Relaxed structures from a DFT study of Te on N's site at the I1 stacking fault on (0001) in GaN (P63mc)

They can include metastable forms and reference structures, such as a clean host or a free molecule. Learned potentials proposed many of the starting structures, and made any amorphous part.

A guest at one site (Ga108N107Te, charge +1), relaxed in r2SCAN:
216
Lattice="9.551 -5.5143 0 0 11.0286 0 -1.5918 0.9191 23.3344" pbc="T T T"
N 4.776 -2.757 1.926
N 7.858 -2.77 1.948
N 3.246 -0.081 1.948
N 4.877 2.744 1.948
Te 1.592 2.757 1.865
N 7.959 2.757 1.926
N -0.039 5.609 1.948
N 3.223 5.609 1.948
N -0.062 10.947 1.948
N 6.389 -0.013 1.95
N 6.345 5.502 1.95
N 1.592 8.297 1.95
Ga 4.834 -0.973 2.599
Ga 1.592 -0.902 2.605
Ga 7.974 -0.927 2.605
Ga 6.444 1.814 2.599
Ga 7.9 4.541 2.599
Ga 4.761 4.587 2.605
Ga 6.291 7.329 2.599
Ga -0.017 7.43 2.599
Ga 3.201 7.431 2.599
Ga 9.189 -3.885 2.756
Ga 3.546 1.629 2.756
Ga 1.592 5.014 2.756
N 1.592 -0.911 4.559
N 4.785 -0.926 4.554
N 7.966 -0.923 4.559
N -0.053 1.808 4.637
N 3.236 1.808 4.637
N 6.379 1.833 4.554
N 4.769 4.591 4.559
N 7.949 4.588 4.554
N 1.592 4.656 4.637
N 6.356 7.348 4.554
N -0.001 7.365 4.554
N 3.185 7.365 4.554
Ga 4.776 -2.757 5.216
Ga 7.923 -2.745 5.247
Ga 3.191 -0.037 5.247
Ga 6.37 -0.002 5.207
Ga 1.592 2.757 5.177
Ga 4.811 2.769 5.247
Ga 7.959 2.757 5.216
Ga -0.029 5.539 5.247
Ga 3.212 5.539 5.247
Ga 6.365 5.513 5.207
Ga 1.592 8.275 5.207
Ga -0.007 10.991 5.247
N 1.592 2.757 7.128
N 4.776 -2.757 7.157
N 7.948 -2.751 7.177
N 3.184 -0.012 7.177
N 6.366 0.001 7.152
N 4.786 2.763 7.177
N 7.959 2.757 7.157
N -0.011 5.52 7.177
N 3.194 5.521 7.177
N 6.369 5.515 7.153
N 1.592 8.27 7.153
N 0 11.016 7.177
Ga 4.782 -0.922 7.809
Ga 7.952 -0.915 7.816
Ga 0.001 1.839 7.791
Ga 3.183 1.839 7.791
Ga 6.373 1.834 7.809
Ga 1.592 4.594 7.791
Ga 4.783 4.6 7.816
Ga 7.953 4.592 7.809
Ga 6.362 7.349 7.809
Ga 0 7.359 7.809
Ga 3.183 7.359 7.809
Ga 1.592 10.101 7.816
N 4.778 -0.919 9.749
N 0.001 1.839 9.737
N 3.182 1.839 9.736
N 6.369 1.835 9.749
N 1.591 4.594 9.737
N 7.956 4.594 9.749
N 0.001 7.355 9.749
N 3.183 7.355 9.749
N 6.366 7.35 9.749
N 7.958 -0.918 9.754
N 4.777 4.597 9.753
N 1.591 10.107 9.753
Ga 4.776 -2.757 10.386
Ga 7.96 -2.759 10.382
Ga -0.001 0.002 10.381
Ga 3.184 0.002 10.379
Ga 6.368 0 10.39
Ga 1.591 2.757 10.378
Ga 4.774 2.756 10.379
Ga 7.959 2.756 10.386
Ga 0.002 5.514 10.382
Ga 3.181 5.514 10.381
Ga 6.367 5.514 10.389
Ga 1.592 8.271 10.389
N 4.776 -2.757 12.331
N 7.96 -2.758 12.329
N -0.001 0.002 12.328
N 3.183 0.001 12.326
N 6.368 -0.001 12.335
N 1.591 2.757 12.326
N 4.774 2.757 12.326
N 7.959 2.756 12.331
N 0.001 5.513 12.329
N 3.181 5.514 12.328
N 6.368 5.514 12.332
N 1.592 8.271 12.332
Ga 7.959 -4.595 12.969
Ga 3.184 -1.837 12.965
Ga 6.368 -1.84 12.968
Ga 1.592 0.92 12.965
Ga 4.774 0.919 12.964
Ga 7.961 0.919 12.968
Ga 0 3.676 12.968
Ga 3.183 3.675 12.965
Ga 6.366 3.675 12.965
Ga 1.591 6.433 12.969
Ga 4.774 6.433 12.964
Ga -0.001 9.191 12.964
N 7.958 -4.595 14.917
N 3.183 -1.838 14.911
N 6.367 -1.84 14.917
N 1.593 0.92 14.914
N 4.774 0.919 14.909
N 7.961 0.92 14.917
N 0 3.676 14.918
N 3.183 3.674 14.914
N 6.366 3.676 14.911
N 1.59 6.434 14.917
N 4.775 6.433 14.909
N -0.001 9.19 14.909
Ga 7.959 -2.757 15.549
Ga 3.186 -0.001 15.542
Ga 6.364 0.001 15.538
Ga 1.592 2.757 15.548
Ga 4.778 2.755 15.542
Ga 7.959 2.761 15.542
Ga 0 5.514 15.549
Ga 3.186 5.515 15.538
Ga 6.363 5.512 15.542
Ga 1.591 8.275 15.542
Ga 4.772 8.269 15.542
Ga 0 11.026 15.538
N 7.957 -2.758 17.507
N 3.19 -0.003 17.492
N 6.361 0.003 17.485
N 1.594 2.756 17.506
N 4.781 2.753 17.492
N 7.959 2.765 17.492
N 0 5.516 17.507
N 3.189 5.517 17.485
N 6.36 5.511 17.492
N 1.591 8.279 17.492
N 4.769 8.267 17.492
N 0 11.022 17.485
Ga 3.183 -1.838 18.13
Ga 6.352 -1.831 18.108
Ga 1.593 0.903 18.108
Ga 4.774 0.919 18.13
Ga 7.945 0.928 18.108
Ga 0 3.676 18.127
Ga 3.198 3.683 18.108
Ga 6.367 3.676 18.13
Ga 1.605 6.443 18.108
Ga 4.776 6.434 18.13
Ga 7.958 6.417 18.108
Ga 0 9.19 18.13
N 3.183 -1.838 20.085
N 6.338 -1.826 20.057
N 1.596 0.888 20.057
N 4.776 0.919 20.087
N 7.934 0.938 20.057
N 0 3.676 20.114
N 3.213 3.688 20.057
N 6.367 3.676 20.085
N 4.774 6.433 20.087
N 7.955 6.402 20.056
N 1.617 6.453 20.056
N 0 9.191 20.087
Ga 7.897 -2.793 20.621
Ga 1.653 2.722 20.621
Ga 0 5.585 20.621
Ga 0 0 20.72
Ga 3.191 -0.006 20.719
Ga 6.367 0 20.72
Ga 4.785 2.754 20.719
Ga 7.957 2.767 20.719
Ga 3.184 5.515 20.72
Ga 6.359 5.508 20.719
Ga 1.593 8.282 20.719
Ga 4.766 8.268 20.719
N 7.895 -2.794 22.566
N 1.655 2.721 22.566
N 0 5.588 22.566
N 0 0.016 22.688
N 3.195 -0.003 22.677
N 6.381 -0.008 22.688
N 4.784 2.748 22.677
N 7.963 2.769 22.677
Ga 0 3.676 22.745
N 3.17 5.506 22.688
N 6.355 5.512 22.677
N 1.588 8.283 22.677
N 4.767 8.263 22.677
Ga 6.358 -1.85 23.31
Ga 3.184 -1.838 23.306
Ga 1.607 0.917 23.31
Ga 4.786 0.913 23.322
Ga 3.193 3.664 23.31
Ga 6.367 3.676 23.306
Ga -1.586 6.448 23.31
Ga 1.586 6.448 23.31
Ga 4.765 6.428 23.322
Ga 7.944 6.432 23.31
Ga 0 9.202 23.322

A guest at one site (Ga108N107Te, charge +1), relaxed in r2SCAN:
216
Lattice="9.551 -5.5143 0 0 11.0286 0 -1.5918 0.9191 23.3344" pbc="T T T"
Ga 7.883 -2.733 0.006
Ga 0.014 0.008 0.013
Ga 6.353 0.008 0.013
Ga 9.492 0.054 0.006
Ga 8.035 2.781 0.006
Ga 3.183 5.498 0.013
Ga 6.426 5.568 0.006
Ga 1.574 8.194 0.006
Ga 4.793 8.194 0.006
Ga 3.183 -0.418 0.163
Ga 1.229 2.966 0.163
Ga 5.137 2.966 0.163
N 7.948 -2.752 1.961
N 3.183 -0.061 2.045
N 0.006 0.004 1.966
N 6.36 0.004 1.966
N 1.539 2.788 2.044
N 4.828 2.788 2.045
N 7.97 2.762 1.961
N -0.01 5.522 1.961
N 3.183 5.507 1.966
N 6.377 5.522 1.961
N 1.59 8.259 1.961
N 4.777 8.259 1.961
Ga 6.367 -3.676 2.623
Ga 7.956 -0.917 2.615
Ga 3.183 1.838 2.584
Ga 7.962 4.597 2.614
Ga 3.183 7.349 2.614
Ga 0 7.352 2.623
Ga 4.804 -0.944 2.654
Ga -0.036 1.826 2.654
Ga 6.403 1.826 2.655
Ga 1.584 4.632 2.654
Ga 4.783 4.633 2.655
Ga 1.563 10.085 2.655
N 3.183 1.838 4.535
N 6.367 -3.676 4.565
N 4.786 -0.925 4.584
N 7.96 -0.92 4.56
N -0.011 1.832 4.584
N 6.378 1.832 4.584
N 1.591 4.607 4.584
N 4.775 4.608 4.584
N 7.958 4.595 4.56
N 0 7.352 4.565
N 3.183 7.354 4.56
N 1.581 10.103 4.584
Ga 7.953 -2.753 5.216
Ga 3.183 0.001 5.198
Ga 6.375 -0.004 5.223
Ga 1.592 2.757 5.199
Ga 4.774 2.757 5.198
Ga 7.965 2.761 5.216
Ga -0.006 5.517 5.216
Ga 3.183 5.523 5.223
Ga 6.373 5.517 5.216
Ga 1.592 8.265 5.216
Ga 4.775 8.265 5.216
Ga -0.008 11.025 5.223
N 3.183 0.002 7.143
N 1.593 2.757 7.144
N 4.773 2.756 7.143
N 7.957 -2.755 7.156
N 6.369 -0.001 7.16
N 7.961 2.759 7.156
N -0.003 5.515 7.156
N 3.183 5.516 7.16
N 6.37 5.515 7.156
N 1.592 8.269 7.156
N 4.774 8.269 7.156
N -0.002 11.028 7.16
Ga 6.367 -3.676 7.796
Ga 1.593 -0.919 7.789
Ga 4.773 -0.919 7.789
Ga 7.959 -0.919 7.798
Ga 0.001 1.84 7.791
Ga 3.183 1.838 7.788
Ga 6.366 1.84 7.789
Ga 1.591 4.593 7.791
Ga 4.776 4.594 7.789
Ga 7.959 4.596 7.798
Ga 0 7.352 7.796
Ga 3.183 7.352 7.798
N 6.368 -3.675 9.739
N 1.592 -0.918 9.734
N 4.773 -0.918 9.734
N 7.959 -0.919 9.74
N 0.001 1.839 9.737
N 3.183 1.839 9.735
N 6.366 1.84 9.734
N 1.591 4.594 9.737
N 4.775 4.594 9.734
N 7.96 4.596 9.74
N -0.001 7.351 9.739
N 3.184 7.352 9.74
Ga 4.775 -2.756 10.368
Ga 7.96 -2.757 10.372
Ga 0.002 0 10.369
Ga 3.182 0 10.369
Ga 6.366 0.001 10.364
Ga 1.592 2.757 10.372
Ga 4.775 2.758 10.369
Ga 7.958 2.757 10.368
Ga 0 5.513 10.372
Ga 3.184 5.513 10.369
Ga 6.366 5.514 10.367
Ga 1.591 8.273 10.367
N 4.775 -2.756 12.316
N 7.959 -2.756 12.322
N 0.001 -0.001 12.32
N 3.182 0 12.32
N 6.367 0 12.312
N 1.592 2.757 12.324
N 4.775 2.759 12.32
N 7.958 2.757 12.316
N -0.001 5.514 12.322
N 3.185 5.513 12.32
N 6.366 5.514 12.314
N 1.591 8.273 12.314
Ga 6.364 -1.835 12.95
Ga 4.777 0.918 12.945
Ga 7.955 0.92 12.95
Ga 6.37 3.678 12.95
Ga 1.592 6.436 12.946
Ga 4.778 6.435 12.95
Ga 7.956 6.432 12.946
Ga 0 9.187 12.95
Ga 3.183 9.187 12.95
Ga 1.592 0.919 12.956
Ga 0 3.676 12.957
Ga 3.184 3.676 12.956
N 6.361 -1.834 14.899
N 1.592 0.917 14.914
N 4.781 0.916 14.893
N 7.952 0.922 14.899
N -0.002 3.677 14.915
N 3.185 3.677 14.914
N 6.373 3.68 14.899
N 1.592 6.44 14.893
N 4.782 6.437 14.899
N 7.953 6.43 14.893
N 0 9.183 14.899
N 3.183 9.183 14.899
Ga 4.775 -2.757 15.537
Ga 7.944 -2.764 15.515
Ga 3.197 -0.009 15.515
Ga 6.368 0 15.538
Ga 1.592 2.757 15.535
Ga 4.79 2.75 15.515
Ga 7.959 2.757 15.537
Ga -0.002 5.531 15.515
Ga 3.185 5.531 15.516
Ga 6.366 5.514 15.538
Ga 1.591 8.272 15.538
Ga -0.014 11.019 15.515
N 4.775 -2.757 17.492
N 7.93 -2.769 17.464
N 3.209 -0.019 17.464
N 6.366 0.001 17.495
N 4.804 2.745 17.464
N 1.592 2.757 17.521
N 7.959 2.757 17.492
N -0.004 5.546 17.464
N 3.187 5.546 17.464
N 6.368 5.515 17.495
N 1.592 8.271 17.495
N -0.026 11.009 17.464
Ga 1.592 0.848 18.028
Ga -0.062 3.712 18.028
Ga 3.245 3.712 18.028
Ga 7.959 -4.595 18.127
Ga 6.357 -1.834 18.126
Ga 4.775 0.919 18.127
Ga 7.951 0.926 18.126
Ga 6.377 3.68 18.126
Ga 1.591 6.434 18.127
Ga 4.783 6.44 18.126
Ga -0.002 9.18 18.126
Ga 3.185 9.18 18.126
N 1.591 0.846 19.973
N -0.064 3.713 19.973
N 3.247 3.713 19.974
N 7.973 -4.587 20.095
N 6.359 -1.829 20.084
N 4.761 0.927 20.096
N 7.947 0.922 20.084
N 6.375 3.685 20.084
N 1.591 6.417 20.096
N 4.787 6.436 20.084
N 0.003 9.179 20.084
N 3.18 9.179 20.084
Ga 1.591 2.757 20.152
Ga 4.775 -2.757 20.714
Ga 7.949 -2.745 20.717
Ga 3.177 -0.014 20.717
Ga 6.357 0.006 20.729
Ga 4.785 2.77 20.717
Ga 7.959 2.757 20.714
Ga -0.016 5.516 20.717
Ga 3.199 5.516 20.717
Ga 6.377 5.52 20.729
Ga 1.592 8.26 20.729
Ga 0.006 11.014 20.717
Te 1.592 2.757 22.607
N 4.775 -2.757 22.667
N 7.858 -2.744 22.69
N 3.223 -0.094 22.69
N 6.345 0.013 22.692
N 4.877 2.77 22.69
N 7.959 2.757 22.667
N 6.389 5.527 22.692
N -0.062 5.596 22.69
N 3.245 5.596 22.69
N 1.592 8.246 22.692
N -0.04 10.934 22.69
